Relaxed structures from a DFT study of La on Hf's site in a stack of amorphous HfO2 between Ru(0001) electrodes

They can include metastable forms and reference structures, such as a clean host or a free molecule. Learned potentials proposed many of the starting structures, and made any amorphous part.

A periodic cell (Hf42LaO86Ru75), relaxed in r2SCAN:
204
Lattice="9.7515 0 0 0.3751 9.7442 0 0.8912 0.2495 27.3937" pbc="T T T"
Ru 9.471 0.322 0.032
Ru 2.315 0.961 0.05
Ru 7.574 2.282 0.041
Ru 5.76 4.167 0.01
Ru 9.092 7.396 -0.001
Ru 1.952 8.128 0.007
Ru 0.411 2.827 0.123
Ru 8.314 4.796 0.07
Ru 3.836 0.487 2.043
Ru 6.449 1.141 2.025
Ru 4.579 3.099 2.027
Ru 2.707 5.07 1.986
Ru 5.319 5.719 2.003
Ru 7.949 6.344 2.037
Ru 0.832 6.983 2.02
Ru 3.469 7.641 2.004
Ru 6.093 8.297 2.002
Ru 8.697 8.933 2.047
Ru 9.079 1.781 2.126
Ru 1.952 2.441 2.145
Ru 7.21 3.728 2.132
Ru 9.842 4.404 2.117
Ru 1.587 9.589 2.056
Ru 9.445 0.262 4.213
Ru 2.346 0.914 4.202
Ru 4.967 1.57 4.178
Ru 7.577 2.202 4.21
Ru 0.452 2.877 4.214
Ru 3.083 3.573 4.174
Ru 5.693 4.216 4.159
Ru 8.339 4.845 4.198
Ru 1.236 5.5 4.188
Ru 3.836 6.132 4.174
Ru 6.452 6.786 4.18
Ru 9.092 7.436 4.194
Ru 1.96 8.072 4.197
Ru 4.593 8.728 4.182
Ru 7.202 9.372 4.187
Ru 3.822 0.473 6.341
Ru 6.453 1.137 6.349
Ru 1.961 2.437 6.293
Ru 4.585 3.105 6.278
Ru 7.177 3.733 6.294
Ru 9.832 4.403 6.316
Ru 2.708 5.057 6.332
Ru 5.332 5.696 6.345
Ru 7.961 6.326 6.318
Ru 3.46 7.645 6.32
Ru 6.058 8.292 6.344
Ru 1.564 9.591 6.343
Ru 9.08 1.783 6.351
Ru 0.827 6.999 6.352
Ru 8.685 8.942 6.371
Ru 3.124 3.531 8.288
Ru 8.338 4.724 8.345
Ru 2.315 0.932 8.433
Ru 4.969 1.658 8.363
Ru 7.511 2.26 8.368
Ru 0.531 2.871 8.354
Ru 5.685 4.162 8.352
Ru 1.214 5.48 8.433
Ru 6.51 6.801 8.4
Ru 9.052 7.383 8.388
Ru 1.966 8.115 8.358
Ru 4.524 8.721 8.415
Ru 7.108 9.433 8.421
Ru 9.424 0.214 8.479
Ru 3.83 6.111 8.491
O 1.62 2.11 10.085
O 8.775 3.542 10.19
O 7.614 7.098 10.256
O 6.433 0.269 10.464
O 1.232 5.299 10.561
O 9.167 0.222 10.722
O 3.706 5.897 10.73
Hf 2.108 7.292 10.932
Hf 8.881 5.543 10.986
Hf 2.756 3.785 11.094
Hf 5.677 6.278 11.096
Hf 4.46 0.198 11.2
Hf 9.655 2.086 11.256
O 4.09 2.169 11.46
O 6.99 4.868 11.54
Hf 8.095 8.745 11.521
O 9.883 7.406 11.561
O 2.978 9.032 11.689
O 5.835 8.158 11.82
O 1.233 3.225 12.249
O 3.543 4.212 12.872
O 9.176 4.913 12.917
O 2.171 6.863 12.977
O 7.957 7.069 12.993
O 5.403 6.009 13.131
O 9.169 1.789 13.243
O 4.531 0.356 13.261
O 7.625 9.491 13.39
Hf 4.444 2.464 13.63
O 6.32 3.02 13.57
Hf 7.208 4.775 13.683
Hf 10.011 6.668 13.732
Hf 2.814 9.331 13.807
O 2.321 1.595 13.861
Hf 6.184 7.955 13.92
Hf 3.561 5.871 14.208
Hf 0.872 2.939 14.322
O 4.173 7.864 14.265
O 10.547 8.752 14.312
O 1.481 5.007 14.497
Hf 8.365 0.708 14.825
O 6.854 6.272 15.111
O 8.507 3.941 15.215
O 4.49 4.38 15.196
O 4.481 1.741 15.588
O 9.895 1.62 15.812
O 9.707 6.636 15.752
O 6.152 8.676 15.889
O 2.748 9.477 15.922
O 2.069 3.249 16.137
O 2.694 6.76 16.107
O 7.328 1.575 16.293
O 8.781 8.939 16.312
Hf 1.075 8.328 16.49
Hf 1.376 5.188 16.569
Hf 4.665 9.789 16.697
Hf 4.126 3.339 16.825
Hf 7.19 7.11 16.89
Hf 7.96 3.424 17.056
O 5.959 3.624 17.727
O 5.403 6.567 17.735
O 9.865 4.155 17.824
O 3.123 4.803 17.833
O 7.784 5.4 17.896
Hf 7.762 0.267 17.999
O 1.135 6.747 18.034
O 3.556 1.713 18.096
La 1.2 2.009 18.074
O 5.775 0.503 18.157
O 3.864 8.779 18.234
O 10.511 9.488 18.207
Hf 3.328 6.834 18.376
O 8.412 2.104 18.647
O 7.697 8.107 18.58
Hf 6.01 5.145 19.109
Hf 9.558 5.532 19.549
Hf 4.515 0.777 19.736
O 4.296 5.956 20.066
O 2.471 7.546 20.089
O 1.521 4.796 20.191
O 7.419 6.126 20.247
O 8.689 9.759 20.217
Hf 1.044 8.958 20.266
O 5.611 8.683 20.427
O 10.43 1.517 20.535
O 9.572 7.384 20.48
O 8.664 4 20.553
O 5.868 4.013 20.73
Hf 7.533 8.108 20.735
O 6.205 1.413 20.781
O 3.28 9.734 20.804
Hf 8.358 2.026 20.89
O 3.632 2.528 20.868
Hf 3.052 4.554 21.347
Hf 4.072 7.74 21.395
Hf 7.228 5.044 22.035
Hf 2.055 1.39 22.114
O 5.946 6.79 22.186
Hf 5.345 2.504 22.274
O 1.278 9.216 22.296
O 2.885 6.274 22.441
O 7.358 3.053 22.553
O 1.927 3.415 22.697
O 8.976 5.794 22.663
O 8.898 1.28 22.837
O 7.727 8.559 22.797
O 4.013 1.172 22.989
O 4.651 4.264 22.957
O 4.153 8.337 23.364
Hf 9.443 9.109 23.621
O 6.945 5.313 24.141
Hf 6.185 7.447 24.119
O 1.767 1.265 24.191
Hf 2.648 6.944 24.322
Hf 7.979 2.223 24.442
O 10.375 7.482 24.383
O 5.964 2.366 24.459
O 9.351 3.676 24.558
Hf 9.146 5.806 24.598
Hf 1.628 3.237 24.735
Hf 3.641 0.281 24.761
Hf 5.282 4.311 24.935
O 1.658 5.319 25.058
O 4.58 6.31 25.058
O 8.452 0.402 25.241
O 3.551 3.39 25.335
O 7.887 7.353 25.256
O 5.736 9.091 25.265
O 2.741 8.626 25.411
Ru 5.873 1.877 27.349
Ru 2.018 5.659 27.313
Ru 4.715 6.35 27.286
Ru 7.426 7.027 27.305
Ru 5.516 9.008 27.336
Ru 8.16 9.685 27.324
Ru 3.892 3.727 27.391

A periodic cell (Hf42LaO86Ru75), relaxed in r2SCAN:
204
Lattice="9.7515 0 0 0.3751 9.7442 0 0.8912 0.2495 27.3937" pbc="T T T"
Ru 9.436 0.299 0.025
Ru 7.535 2.258 0.042
Ru 2.966 3.452 -0.001
Ru 5.724 4.145 0.015
Ru 1.92 8.106 0.004
Ru 2.281 0.939 0.054
Ru 0.376 2.806 0.118
Ru 8.281 4.772 0.067
Ru 3.802 0.462 2.043
Ru 6.413 1.116 2.025
Ru 4.543 3.075 2.029
Ru 2.674 5.045 1.984
Ru 5.285 5.695 2.008
Ru 7.914 6.32 2.034
Ru 0.798 6.958 2.014
Ru 3.434 7.617 2.005
Ru 6.055 8.272 2.003
Ru 8.66 8.908 2.042
Ru 9.04 1.758 2.121
Ru 1.916 2.419 2.137
Ru 7.172 3.705 2.127
Ru 9.805 4.382 2.114
Ru 1.55 9.562 2.052
Ru 9.407 0.233 4.199
Ru 2.312 0.883 4.188
Ru 4.93 1.546 4.177
Ru 7.536 2.178 4.205
Ru 0.412 2.854 4.198
Ru 3.049 3.547 4.177
Ru 5.654 4.186 4.164
Ru 8.3 4.819 4.195
Ru 1.204 5.474 4.181
Ru 3.799 6.102 4.179
Ru 6.418 6.761 4.182
Ru 9.056 7.411 4.188
Ru 1.926 8.043 4.193
Ru 4.557 8.702 4.185
Ru 7.166 9.345 4.184
Ru 3.782 0.446 6.337
Ru 6.418 1.106 6.349
Ru 9.036 1.751 6.331
Ru 1.922 2.398 6.253
Ru 4.548 3.09 6.306
Ru 7.138 3.707 6.297
Ru 9.796 4.386 6.302
Ru 7.928 6.303 6.314
Ru 0.792 6.972 6.343
Ru 3.428 7.612 6.323
Ru 6.028 8.267 6.347
Ru 1.531 9.56 6.333
Ru 2.682 5.024 6.356
Ru 5.305 5.672 6.357
Ru 8.656 8.916 6.368
Ru 0.469 2.86 8.284
Ru 3.052 3.451 8.328
Ru 2.301 0.861 8.405
Ru 4.951 1.618 8.362
Ru 7.475 2.224 8.357
Ru 5.663 4.134 8.361
Ru 8.311 4.693 8.351
Ru 1.186 5.472 8.422
Ru 6.49 6.777 8.41
Ru 9.018 7.367 8.392
Ru 1.934 8.087 8.351
Ru 4.501 8.694 8.427
Ru 7.094 9.407 8.429
Ru 9.41 0.194 8.484
Ru 3.813 6.086 8.479
O 1.826 2.353 9.876
O 8.799 3.568 10.205
O 7.679 7.126 10.277
O 6.492 0.274 10.485
O 1.259 5.307 10.541
O 9.247 0.227 10.736
O 3.752 5.908 10.722
Hf 2.141 7.306 10.94
Hf 8.909 5.541 10.986
Hf 9.813 2.114 11.101
Hf 2.882 3.886 11.098
Hf 5.716 6.339 11.084
Hf 4.508 0.195 11.194
O 4.127 2.168 11.469
O 6.989 4.898 11.558
O 9.929 7.397 11.603
Hf 8.164 8.789 11.576
O 3.009 9.022 11.739
O 5.899 8.194 11.848
O 1.349 3.235 12.175
O 3.639 4.192 12.908
O 2.26 6.679 12.905
O 9.184 1.983 13.027
O 9.136 4.916 12.955
O 5.416 6.049 13.127
O 7.988 7.148 13.053
O 4.607 0.347 13.277
O 7.682 9.632 13.434
Hf 4.44 2.427 13.645
O 6.435 2.838 13.589
Hf 7.162 4.85 13.688
Hf 10.084 6.629 13.724
O 2.406 1.589 13.827
Hf 2.853 9.304 13.871
Hf 6.233 8.042 13.953
Hf 0.973 2.896 14.243
Hf 3.618 5.867 14.247
O 4.2 7.868 14.294
O 0.99 8.538 14.309
Hf 7.855 1.554 14.508
O 1.504 4.95 14.505
O 6.84 6.313 15.115
O 8.175 3.806 15.2
O 4.595 4.326 15.182
O 4.508 1.723 15.596
O 9.701 1.708 15.556
O 9.682 6.524 15.728
O 6.132 8.693 15.921
O 2.704 9.538 15.976
O 2.097 3.189 16.117
O 2.713 6.724 16.092
O 7.26 1.592 16.42
Hf 0.965 8.302 16.445
O 8.708 8.754 16.439
Hf 1.4 5.152 16.57
Hf 4.656 9.782 16.745
Hf 4.148 3.328 16.847
Hf 7.283 7.157 16.879
Hf 7.909 3.438 17.166
O 5.38 6.573 17.727
O 5.938 3.641 17.82
O 9.851 4.127 17.78
O 3.123 4.791 17.818
O 7.795 5.436 17.922
Hf 7.744 0.237 17.994
La 1.173 1.948 17.976
O 1.111 6.733 17.998
O 3.529 1.732 18.106
O 5.74 0.527 18.188
O 10.47 9.49 18.189
O 3.858 8.791 18.277
Hf 3.322 6.852 18.351
O 7.551 8.129 18.649
O 8.416 2.084 18.668
Hf 5.991 5.222 19.129
Hf 9.559 5.551 19.55
Hf 4.497 0.802 19.759
O 4.263 5.997 20.064
O 2.434 7.556 20.067
O 1.516 4.805 20.181
O 8.678 9.759 20.239
O 7.415 6.145 20.275
Hf 1.024 8.978 20.258
O 10.422 1.526 20.516
O 8.635 4.012 20.531
O 9.555 7.392 20.462
O 5.582 8.733 20.499
O 6.199 1.456 20.777
O 5.806 4.075 20.765
Hf 7.5 8.124 20.757
O 3.24 9.746 20.797
Hf 8.353 2.033 20.882
O 3.615 2.538 20.875
Hf 3.05 4.568 21.341
Hf 4.023 7.763 21.387
Hf 7.219 5.057 22.04
Hf 2.032 1.407 22.102
O 5.926 6.8 22.194
Hf 5.331 2.526 22.277
O 1.261 9.214 22.294
O 2.856 6.287 22.44
O 7.347 3.067 22.549
O 1.901 3.43 22.688
O 8.969 5.806 22.674
O 8.897 1.296 22.839
O 7.713 8.57 22.833
O 3.999 1.178 22.977
O 4.595 4.264 22.985
O 4.125 8.345 23.369
Hf 9.439 9.124 23.625
O 6.921 5.314 24.144
Hf 6.162 7.456 24.12
O 1.748 1.273 24.183
Hf 2.624 6.953 24.322
Hf 7.964 2.234 24.435
O 10.346 7.493 24.418
O 5.949 2.377 24.453
O 9.332 3.686 24.57
Hf 9.12 5.813 24.609
Hf 3.619 0.288 24.746
Hf 1.613 3.246 24.723
Hf 5.251 4.316 24.938
O 1.646 5.322 25.061
O 4.552 6.315 25.064
O 8.449 0.42 25.249
O 3.532 3.364 25.341
O 7.849 7.343 25.281
O 5.71 9.099 25.27
O 2.719 8.635 25.413
Ru 5.837 1.856 27.349
Ru 1.986 5.637 27.306
Ru 4.682 6.334 27.286
Ru 7.388 7.003 27.313
Ru 5.479 8.987 27.338
Ru 8.121 9.659 27.323
Ru 9.949 7.623 27.384

A periodic cell (Hf43O86Ru75), relaxed in r2SCAN:
204
Lattice="9.7515 0 0 0.3751 9.7442 0 0.8912 0.2495 27.3937" pbc="T T T"
Ru 9.439 0.285 0.031
Ru 7.541 2.245 0.04
Ru 5.73 4.131 0.014
Ru 9.048 7.356 0.017
Ru 1.907 8.088 0.005
Ru 2.29 0.924 0.052
Ru 0.376 2.792 0.116
Ru 8.282 4.766 0.055
Ru 3.807 0.448 2.047
Ru 6.416 1.105 2.032
Ru 4.546 3.063 2.031
Ru 2.679 5.034 1.987
Ru 5.291 5.687 2.006
Ru 7.912 6.307 2.04
Ru 0.802 6.947 2.028
Ru 3.437 7.605 2.006
Ru 6.058 8.26 1.996
Ru 9.044 1.746 2.123
Ru 1.922 2.407 2.137
Ru 7.181 3.694 2.12
Ru 9.807 4.371 2.112
Ru 8.663 8.897 2.054
Ru 1.556 9.552 2.06
Ru 9.414 0.225 4.211
Ru 2.317 0.873 4.196
Ru 4.935 1.537 4.183
Ru 7.542 2.17 4.208
Ru 0.418 2.847 4.204
Ru 3.054 3.538 4.184
Ru 5.662 4.176 4.168
Ru 8.307 4.809 4.204
Ru 1.209 5.461 4.192
Ru 3.803 6.093 4.187
Ru 6.423 6.752 4.188
Ru 9.06 7.399 4.202
Ru 1.933 8.034 4.204
Ru 4.563 8.689 4.193
Ru 7.171 9.334 4.193
Ru 3.79 0.436 6.345
Ru 9.044 1.745 6.341
Ru 1.93 2.392 6.263
Ru 4.555 3.083 6.311
Ru 7.149 3.699 6.307
Ru 9.803 4.376 6.321
Ru 7.936 6.29 6.331
Ru 3.435 7.604 6.34
Ru 1.538 9.552 6.344
Ru 6.425 1.099 6.355
Ru 2.69 5.015 6.37
Ru 5.316 5.666 6.372
Ru 0.798 6.962 6.364
Ru 6.037 8.26 6.361
Ru 8.667 8.906 6.381
Ru 0.49 2.847 8.295
Ru 3.068 3.445 8.349
Ru 2.316 0.867 8.412
Ru 4.952 1.605 8.363
Ru 7.481 2.211 8.367
Ru 5.675 4.129 8.376
Ru 8.318 4.69 8.382
Ru 1.196 5.468 8.448
Ru 6.487 6.756 8.427
Ru 9.026 7.361 8.415
Ru 1.94 8.08 8.377
Ru 7.108 9.405 8.445
Ru 9.425 0.195 8.5
Ru 3.829 6.079 8.493
Ru 4.522 8.691 8.452
O 1.852 2.369 9.927
O 8.807 3.566 10.287
O 7.738 7.141 10.343
O 6.553 0.289 10.532
O 1.31 5.327 10.604
O 9.299 0.233 10.801
O 3.781 5.923 10.78
Hf 2.19 7.313 10.942
Hf 8.961 5.537 10.989
Hf 9.868 2.124 11.117
Hf 2.929 3.899 11.129
Hf 5.742 6.372 11.096
Hf 4.576 0.236 11.196
O 4.15 2.191 11.569
O 7.018 4.957 11.644
Hf 8.218 8.801 11.589
O 9.99 7.391 11.688
O 3.069 9.05 11.729
O 5.929 8.215 11.886
O 1.374 3.274 12.22
O 3.654 4.246 12.961
O 9.191 4.951 12.993
O 9.227 1.992 13.096
O 2.389 6.871 13.062
O 5.409 6.131 13.201
O 8.036 7.19 13.186
O 4.612 0.341 13.33
O 7.697 9.678 13.432
Hf 4.39 2.437 13.734
O 6.417 2.892 13.69
Hf 7.23 4.897 13.727
O 2.356 1.569 13.831
Hf 10.137 6.672 13.762
Hf 2.867 9.26 13.82
Hf 6.28 8.071 13.978
Hf 0.959 2.945 14.244
Hf 3.678 5.875 14.352
O 0.962 8.587 14.367
Hf 7.827 1.581 14.488
O 1.54 4.988 14.573
O 4.29 7.993 14.648
O 8.331 3.806 15.198
O 6.797 6.266 15.191
O 4.401 4.208 15.284
O 4.421 1.618 15.672
O 9.731 1.686 15.732
O 9.587 6.558 15.775
O 6.443 8.741 15.937
O 2.667 9.607 15.929
O 2.01 3.096 16.152
O 2.627 6.783 16.159
O 7.175 1.662 16.353
Hf 1.091 8.354 16.481
Hf 4.646 9.499 16.541
O 8.875 8.851 16.604
Hf 1.391 5.118 16.653
Hf 7.647 7.139 16.782
Hf 4.092 3.161 16.982
Hf 7.955 3.435 17.164
Hf 0.996 1.878 17.562
O 5.283 6.515 17.663
O 5.95 3.621 17.797
O 9.955 3.901 17.81
O 3.097 4.777 17.803
Hf 7.467 0.286 17.92
O 7.889 5.429 17.899
O 5.469 0.708 18.012
O 1.021 6.647 18.066
O 3.006 1.815 18.207
O 3.873 8.782 18.209
O 1.104 9.645 18.153
O 8.597 1.938 18.44
Hf 3.313 6.83 18.378
O 7.362 8.142 18.549
Hf 6.004 5.277 19.019
Hf 4.303 0.8 19.669
Hf 9.603 5.559 19.721
O 4.275 6.075 20.049
O 8.619 9.78 20.042
O 2.395 7.59 20.053
Hf 1.018 9.067 20.214
O 8.44 3.956 20.282
O 1.552 4.832 20.293
O 7.338 6.188 20.27
O 9.5 7.469 20.439
O 10.365 1.576 20.538
O 5.506 8.791 20.472
O 6.144 1.468 20.628
O 5.594 4.115 20.674
Hf 7.442 8.164 20.688
Hf 8.344 2.02 20.803
O 3.159 9.748 20.792
O 3.597 2.473 20.885
Hf 3.22 4.559 21.305
Hf 3.975 7.789 21.397
Hf 7.002 5.055 21.992
Hf 2.006 1.451 22.091
Hf 5.33 2.431 22.228
O 5.836 6.841 22.208
O 1.213 9.271 22.251
O 7.319 3.062 22.446
O 2.928 6.237 22.434
O 8.888 5.64 22.471
O 2.016 3.455 22.716
O 8.784 1.241 22.757
O 7.69 8.555 22.756
O 4.751 4.245 22.944
O 3.985 1.154 23.008
O 4.038 8.346 23.383
Hf 9.411 9.091 23.592
O 6.944 5.343 24.101
O 10.358 7.379 24.091
Hf 6.167 7.469 24.132
O 1.704 1.283 24.167
Hf 2.629 6.9 24.31
Hf 7.982 2.217 24.364
O 5.986 2.362 24.421
Hf 9.111 5.774 24.419
O 9.351 3.667 24.48
Hf 1.638 3.254 24.73
Hf 3.524 0.236 24.752
Hf 5.32 4.29 24.946
O 1.595 5.323 25.084
O 4.581 6.293 25.05
O 8.474 0.422 25.214
O 7.928 7.363 25.191
O 3.556 3.457 25.312
O 5.668 9.097 25.255
O 2.585 8.592 25.404
Ru 1.986 5.636 27.316
Ru 4.685 6.327 27.281
Ru 7.4 6.99 27.284
Ru 5.473 8.978 27.331
Ru 8.126 9.649 27.324
Ru 5.835 1.839 27.354
Ru 3.857 3.693 27.386

A periodic cell (Hf42LaO86Ru75), relaxed in HSE06:
204
Lattice="9.7515 0 0 0.3751 9.7442 0 0.8912 0.2495 27.3937" pbc="T T T"
Ru 4.958 1.619 0.005
Ru 2.953 3.452 0.049
Ru 9.05 7.368 0.044
Ru 9.436 0.308 0.084
Ru 2.27 0.934 0.103
Ru 7.526 2.264 0.093
Ru 5.736 4.14 0.068
Ru 8.273 4.775 0.123
Ru 1.922 8.117 0.054
Ru 0.379 2.809 0.171
Ru 6.417 1.124 2.044
Ru 4.539 3.081 2.05
Ru 2.675 5.047 2.006
Ru 5.287 5.705 2.03
Ru 0.801 6.963 2.042
Ru 3.433 7.619 2.028
Ru 6.052 8.277 2.03
Ru 3.802 0.465 2.064
Ru 9.038 1.768 2.146
Ru 9.8 4.385 2.147
Ru 7.911 6.321 2.059
Ru 8.655 8.908 2.068
Ru 1.555 9.566 2.075
Ru 1.914 2.422 2.167
Ru 7.177 3.7 2.174
Ru 9.405 0.236 4.196
Ru 2.323 0.878 4.183
Ru 4.936 1.543 4.176
Ru 7.539 2.173 4.212
Ru 0.406 2.858 4.198
Ru 3.05 3.564 4.181
Ru 5.642 4.202 4.159
Ru 8.298 4.827 4.201
Ru 1.219 5.486 4.176
Ru 3.806 6.092 4.184
Ru 6.417 6.762 4.183
Ru 9.061 7.416 4.193
Ru 1.914 8.05 4.2
Ru 4.556 8.718 4.184
Ru 7.161 9.349 4.177
Ru 1.922 2.396 6.22
Ru 3.779 0.441 6.319
Ru 6.419 1.103 6.325
Ru 9.042 1.75 6.304
Ru 4.547 3.101 6.293
Ru 7.125 3.714 6.285
Ru 9.796 4.397 6.283
Ru 2.682 5.029 6.343
Ru 5.308 5.674 6.339
Ru 7.923 6.305 6.287
Ru 0.792 6.977 6.323
Ru 3.429 7.615 6.292
Ru 6.022 8.265 6.327
Ru 8.651 8.925 6.348
Ru 1.531 9.559 6.314
Ru 0.477 2.874 8.241
Ru 4.973 1.633 8.317
Ru 7.447 2.233 8.301
Ru 3.034 3.444 8.286
Ru 5.662 4.119 8.314
Ru 8.322 4.657 8.317
Ru 1.949 8.092 8.304
Ru 9.415 0.183 8.437
Ru 2.29 0.862 8.353
Ru 1.198 5.475 8.382
Ru 3.805 6.089 8.441
Ru 6.514 6.789 8.389
Ru 8.996 7.384 8.353
Ru 4.484 8.694 8.374
Ru 7.085 9.403 8.377
O 1.839 2.377 9.781
O 8.823 3.6 10.138
O 7.693 7.132 10.212
O 6.473 0.261 10.416
O 1.271 5.319 10.493
O 9.229 0.247 10.683
O 3.767 5.91 10.664
Hf 8.922 5.558 10.944
Hf 2.145 7.305 10.898
Hf 9.808 2.125 11.045
Hf 2.898 3.884 11.052
Hf 5.724 6.346 11.052
Hf 4.503 0.189 11.168
O 4.127 2.161 11.431
O 7.009 4.919 11.524
Hf 8.157 8.798 11.531
O 9.932 7.409 11.565
O 3.019 9.012 11.718
O 5.919 8.197 11.82
O 1.37 3.207 12.114
O 3.652 4.192 12.862
O 9.148 4.933 12.92
O 2.262 6.668 12.862
O 9.17 2.025 12.969
O 7.995 7.162 13.016
O 5.435 6.047 13.101
O 4.609 0.349 13.246
O 7.69 9.65 13.398
Hf 4.443 2.43 13.622
O 6.432 2.861 13.559
Hf 7.176 4.871 13.659
Hf 10.102 6.635 13.693
O 2.422 1.591 13.805
Hf 6.247 8.049 13.934
Hf 2.872 9.302 13.857
Hf 0.988 2.896 14.194
Hf 3.617 5.861 14.213
O 4.21 7.856 14.251
O 1.011 8.533 14.293
Hf 7.861 1.585 14.476
O 1.523 4.939 14.477
O 6.867 6.336 15.098
O 8.135 3.811 15.194
O 4.562 4.313 15.158
O 9.706 1.719 15.477
O 4.514 1.723 15.584
O 9.735 6.521 15.694
O 6.104 8.688 15.913
O 2.72 9.522 15.954
O 2.083 3.184 16.118
O 2.727 6.71 16.071
O 7.3 1.579 16.409
Hf 0.965 8.289 16.429
O 8.703 8.712 16.47
Hf 1.409 5.153 16.55
Hf 4.133 3.324 16.833
Hf 4.644 9.793 16.755
Hf 7.215 7.156 16.904
Hf 7.892 3.439 17.163
O 5.924 3.645 17.815
O 9.843 4.132 17.77
O 3.12 4.79 17.812
O 5.367 6.558 17.752
O 7.776 5.435 17.935
Hf 7.749 0.229 17.999
La 1.16 1.967 17.991
O 1.131 6.733 17.987
O 3.515 1.729 18.108
O 5.738 0.536 18.193
O 10.477 9.507 18.182
O 3.859 8.782 18.279
Hf 3.313 6.842 18.372
O 8.413 2.086 18.67
O 7.524 8.135 18.664
Hf 5.982 5.203 19.158
Hf 9.553 5.536 19.559
Hf 4.5 0.788 19.772
O 4.254 5.984 20.087
O 2.438 7.558 20.089
O 1.511 4.8 20.201
O 8.679 9.757 20.244
O 7.4 6.14 20.301
Hf 1.023 8.98 20.265
O 9.547 7.389 20.448
O 10.423 1.521 20.533
O 8.625 4.008 20.544
O 5.575 8.724 20.527
O 6.192 1.444 20.804
O 5.808 4.063 20.791
Hf 7.502 8.121 20.769
O 3.246 9.74 20.825
Hf 8.348 2.028 20.899
O 3.614 2.528 20.914
Hf 3.029 4.56 21.386
Hf 4.022 7.751 21.423
Hf 2.04 1.398 22.13
Hf 7.211 5.055 22.071
O 5.915 6.798 22.237
Hf 5.325 2.515 22.308
O 1.246 9.218 22.3
O 2.857 6.276 22.482
O 7.343 3.059 22.573
O 1.906 3.417 22.73
O 8.958 5.786 22.713
O 8.876 1.283 22.861
O 7.725 8.545 22.857
O 3.999 1.166 23.025
O 4.601 4.249 23.022
O 4.102 8.328 23.414
Hf 9.443 9.116 23.651
O 1.751 1.265 24.213
O 6.917 5.311 24.174
Hf 6.167 7.446 24.168
Hf 2.629 6.931 24.379
O 10.347 7.474 24.429
Hf 7.969 2.224 24.462
O 5.958 2.38 24.491
O 9.343 3.669 24.61
Hf 9.118 5.799 24.646
Hf 3.6 0.253 24.785
Hf 1.623 3.233 24.779
Hf 5.264 4.306 24.978
O 1.635 5.313 25.126
O 4.562 6.306 25.124
O 8.437 0.408 25.277
O 7.847 7.319 25.333
O 5.691 9.078 25.322
O 3.536 3.396 25.405
O 2.701 8.61 25.471
Ru 1.977 5.626 27.347
Ru 4.678 6.337 27.328
Ru 7.395 7.008 27.359
Ru 5.471 8.992 27.381
Ru 8.125 9.671 27.365
